Relaxed surfaces of Ti2VO5 (C2/c)

Miller indices refer to the conventional cell with roughly a = 10.1 Å, b = 5.1 Å, c = 7.1 Å, beta = 110.6°. A slab's termination, or an adsorbate's site, needn't be the most stable one. Unless it was free, the lattice is the bulk crystal's, which may come from another functional.

A (10-1) slab with O2H added as an adsorbate (HO62Ti24V12, net moment 1 μB), relaxed in r2SCAN+U with the first 30 atoms held:
99
Lattice="10.2377 0 0 -5.1156 10.0629 0 0 0 24.6706" pbc="T T F"
O 6.112 1.528 6.209
O 1.524 6.513 6.224
O 4.55 7.603 6.817
O 3.084 2.545 6.882
O 8.451 2.802 6.863
O -0.718 7.883 6.934
Ti 7.451 1.081 7.164
Ti 0.212 6.082 7.222
O 5.964 4.313 7.34
O -3.388 9.322 7.394
O 1.801 9.273 7.506
O 9.438 0.44 7.616
Ti 2.658 0.857 7.636
O 0.782 4.223 7.574
O -1.765 5.552 7.642
Ti 5.047 5.914 7.558
V 5.051 2.399 7.742
V 2.641 7.371 7.731
V -0.094 2.371 7.861
V -2.455 7.478 7.851
O 3.363 5.426 8.031
O 4.346 0.469 8.125
Ti 7.732 3.965 8.108
Ti 5.051 8.942 8.134
Ti 0.156 8.874 8.223
Ti 2.454 3.777 8.264
O 6.849 1.963 8.714
O 5.985 6.87 8.795
O 0.858 6.983 8.764
O 1.689 1.844 8.858
O 3.979 3.001 9.432
O -1.127 3.07 9.424
O 3.712 8.083 9.376
O -1.444 8.046 9.496
O 6.886 4.221 10.027
O -4.343 9.237 10.083
O 1.808 4.152 10.153
O 0.778 9.207 10.161
Ti 7.748 2.182 10.521
Ti -0.093 7.225 10.605
Ti 5.068 7.264 10.598
Ti 2.657 2.222 10.677
O 8.575 0.585 10.815
O -0.872 5.582 10.782
O 3.429 0.56 10.871
O 4.265 5.627 10.856
V -0.012 3.709 11.08
V 5.12 3.72 11.068
V -2.563 8.761 11.124
V 2.582 8.757 11.082
O 5.98 1.818 11.302
O -3.417 6.876 11.329
O 1.699 6.864 11.346
O 0.874 1.846 11.367
Ti 7.579 5.196 11.48
Ti 0.125 0.194 11.599
Ti 5.191 0.19 11.582
Ti 2.501 5.246 11.619
O 8.393 3.261 12.005
O 4.388 8.319 12.035
O 3.344 3.238 12.089
O -0.754 8.247 12.088
O 1.115 4.38 12.709
O 6.241 4.429 12.718
O 1.42 9.414 12.781
O -3.61 9.502 12.802
O -1.702 5.569 13.293
O 4.227 0.519 13.412
O 9.356 0.45 13.422
O 3.371 5.493 13.424
Ti 7.682 3.584 13.915
Ti 2.486 3.454 13.994
Ti 0.084 8.491 13.968
Ti 4.945 8.631 13.98
O 5.864 6.973 14.05
O 1.67 1.871 14.342
O 6.785 1.994 14.277
V 0.066 5.018 14.293
V 5.158 5.04 14.398
V 2.476 0.014 14.514
V 7.563 0.05 14.451
Ti -2.679 6.541 14.494
O 0.786 6.937 14.516
O -0.847 3.204 14.601
O -1.741 8.151 14.649
O 4.255 3.149 14.665
O 3.306 8.211 14.674
Ti 5.053 1.436 14.756
Ti -0.268 1.375 14.963
Ti 2.759 6.32 14.993
O 1.773 4.591 15.272
O 7.108 4.868 15.265
O -4.399 9.647 15.263
O 0.586 9.732 15.347
O 4.103 5.877 15.944
O 8.684 0.886 15.967
O 3.501 1.093 15.996
H -0.931 9.459 16.491
O -1.82 9.869 16.599
